Relaxed structures from a DFT study of Ni substituting for Al at the (101)[010] symmetric tilt grain boundary in θ-CuAl2

They can include metastable forms and reference structures, such as a clean host or a free molecule. Learned potentials proposed many of the starting structures, and made any amorphous part.

A bicrystal and its third vector (Al111Cu56Ni), relaxed in r2SCAN:
168
Lattice="9.0021 -3.8423 0 6.0014 7.6847 0 0.0001 0.0001 26.4396" pbc="T T T"
Cu 6.037 -1.51 0.002
Al 4.077 0.079 0.002
Al 10.077 0.076 0.002
Al 1 0.946 0.002
Al 6.995 0.953 0.002
Cu 3.036 2.329 0.002
Cu 9.035 2.33 0.002
Al 7.075 3.918 0.002
Al 13.077 3.92 0.002
Al 4.006 4.784 0.002
Al 10 4.791 0.002
Cu 6.037 6.172 0.002
Al 8.063 -1.412 1.56
Al 5.058 2.425 1.566
Al 11.061 2.429 1.558
Al 8.061 6.273 1.563
Cu 8.965 -3.811 1.953
Cu 5.964 0.035 1.956
Cu 11.966 0.032 1.953
Cu 8.963 3.877 1.953
Al 2.093 1.567 2.363
Al 8.092 1.57 2.365
Al 5.095 5.409 2.364
Al 11.093 5.411 2.365
Al 3.964 0.07 3.499
Al 9.966 0.064 3.49
Al 6.968 3.907 3.498
Al 12.969 3.907 3.491
Cu 9 -2.269 3.8
Cu 5.996 1.574 3.81
Cu 11.997 1.572 3.8
Cu 8.997 5.42 3.806
Al 6.962 -0.775 4.166
Al 3.956 3.069 4.17
Al 9.956 3.071 4.164
Al 6.958 6.914 4.173
Al 2.038 1.58 5.365
Al 8.04 1.576 5.353
Al 5.04 5.419 5.355
Al 11.037 5.421 5.352
Cu 3.001 -0.757 5.695
Cu 9.008 -0.769 5.683
Cu 5.999 3.078 5.692
Cu 12.001 3.071 5.679
Al 8.043 -3.106 6.025
Al 5.042 0.743 6.046
Al 11.055 0.728 6.033
Al 8.041 4.586 6.03
Al 6.973 -0.756 7.208
Al 3.971 3.09 7.25
Al 9.968 3.084 7.209
Al 6.967 6.94 7.22
Cu 9.019 0.746 7.55
Cu 12.008 4.584 7.548
Cu 3.007 0.763 7.585
Cu 6.008 4.589 7.567
Al 3.972 -1.593 7.883
Al 9.985 -1.587 7.916
Al 6.98 2.241 7.885
Al 12.972 2.245 7.884
Al 8.061 -3.08 9.063
Al 11.066 0.745 9.106
Al 5.051 0.76 9.09
Al 8.054 4.598 9.068
Cu 6.013 -1.593 9.416
Cu 9.019 2.237 9.434
Cu 6.012 6.097 9.435
Cu 3.013 2.263 9.498
Al 8.091 -0.147 9.737
Al 11.042 3.765 9.744
Al 2.032 -0.06 9.769
Al 5.038 3.763 9.794
Al 3.919 -1.579 10.863
Al 6.937 2.226 10.858
Al 12.918 2.255 10.876
Al 10.018 -1.545 11.118
Cu 6.062 -0.062 11.269
Cu 9.037 3.801 11.274
Cu 6.036 7.65 11.265
Cu 3.058 3.783 11.39
Al 6.921 -2.468 11.648
Al 9.973 1.468 11.648
Al 3.91 1.379 11.731
Al 6.943 5.261 11.665
Cu 8.915 -2.39 13.222
Al 5.031 -0.984 13.222
Ni 10.274 -0.287 13.222
Al 1.922 -0.059 13.222
Al 7.908 -0.114 13.223
Cu 5.976 1.482 13.222
Cu 11.992 1.56 13.222
Al 14.025 2.888 13.222
Al 7.901 3.003 13.222
Al 4.918 3.752 13.222
Al 10.915 3.791 13.222
Cu 8.962 5.364 13.222
Al 3.911 1.379 14.712
Al 6.922 -2.469 14.796
Al 9.973 1.468 14.797
Al 6.944 5.261 14.779
Cu 3.059 3.782 15.054
Cu 6.062 -0.063 15.174
Cu 9.037 3.801 15.17
Cu 6.036 7.65 15.179
Al 10.018 -1.546 15.326
Al 3.92 -1.579 15.58
Al 6.937 2.226 15.586
Al 12.918 2.255 15.568
Al 5.039 3.762 16.649
Al 2.032 -0.06 16.675
Al 8.091 -0.147 16.706
Al 11.042 3.765 16.699
Cu 3.013 2.262 16.945
Cu 6.014 -1.593 17.027
Cu 9.019 2.236 17.01
Cu 6.013 6.097 17.008
Al 11.066 0.744 17.338
Al 8.062 -3.081 17.38
Al 5.051 0.759 17.354
Al 8.054 4.598 17.376
Al 9.985 -1.587 18.528
Al 3.972 -1.593 18.561
Al 6.98 2.241 18.558
Al 12.973 2.244 18.559
Cu 9.02 0.745 18.894
Cu 3.007 0.762 18.859
Cu 6.008 4.589 18.876
Cu 12.008 4.584 18.896
Al 6.974 -0.756 19.235
Al 3.971 3.089 19.194
Al 9.968 3.084 19.234
Al 6.967 6.94 19.224
Al 8.043 -3.107 20.419
Al 5.042 0.743 20.398
Al 11.055 0.727 20.411
Al 8.041 4.585 20.414
Cu 3.001 -0.757 20.748
Cu 9.008 -0.769 20.76
Cu 6 3.078 20.752
Cu 12.001 3.071 20.764
Al 2.038 1.58 21.079
Al 8.04 1.576 21.091
Al 5.04 5.419 21.089
Al 11.037 5.421 21.092
Al 6.962 -0.775 22.278
Al 3.956 3.069 22.274
Al 9.956 3.07 22.28
Al 6.958 6.913 22.271
Cu 9 -2.269 22.644
Cu 5.996 1.573 22.633
Cu 11.997 1.572 22.644
Cu 8.997 5.42 22.638
Al 3.963 0.07 22.944
Al 6.967 3.907 22.946
Al 9.966 0.063 22.954
Al 12.969 3.907 22.952
Al 2.093 1.567 24.08
Al 8.092 1.57 24.079
Al 5.095 5.409 24.079
Al 11.093 5.411 24.078
Cu 8.965 -3.812 24.491
Cu 5.964 0.035 24.487
Cu 11.966 0.032 24.49
Cu 8.963 3.877 24.49
Al 8.063 -1.412 24.884
Al 5.058 2.425 24.877
Al 11.061 2.429 24.886
Al 8.061 6.273 24.88

A bicrystal and its third vector (Al27Cu14Ni), relaxed in r2SCAN:
42
Lattice="3.0007 3.8423 0 -3.0007 3.8423 -0.0001 0.0006 -0.0004 26.4178" pbc="T T T"
Al 1.085 3.931 0.001
Al -1.989 4.786 0.001
Cu 0.042 6.182 0.002
Al -0.933 2.44 1.573
Cu 2.967 3.885 1.962
Al -0.903 5.417 2.373
Al 0.964 3.915 3.513
Cu -0.002 1.582 3.825
Al -2.049 3.075 4.183
Al -0.957 5.43 5.382
Cu -0.003 3.085 5.716
Al 2.049 4.584 6.067
Al -2.035 3.092 7.267
Cu 0.005 4.596 7.596
Al 0.97 2.256 7.934
Al 2.062 4.603 9.138
Cu -0.003 6.098 9.482
Al -0.954 3.744 9.815
Al 1.006 2.296 11.1
Cu -2.954 3.792 11.359
Al 0.92 5.299 11.663
Cu -0.08 1.516 13.211
Ni 1.258 3.556 13.21
Al -1.129 3.798 13.209
Al 0.92 5.296 14.758
Cu -2.952 3.789 15.061
Al 1.008 2.294 15.321
Al -0.952 3.742 16.606
Cu -0.001 6.097 16.939
Al 2.064 4.601 17.282
Al 0.972 2.254 18.487
Cu 0.007 4.594 18.824
Al -2.033 3.091 19.155
Al 2.051 4.583 20.354
Cu 0 3.084 20.705
Al -0.955 5.428 21.039
Al -2.047 3.073 22.237
Cu 0 1.58 22.596
Al 0.967 3.913 22.908
Al -0.9 5.414 24.046
Cu 2.969 3.882 24.459
Al -0.932 2.436 24.847
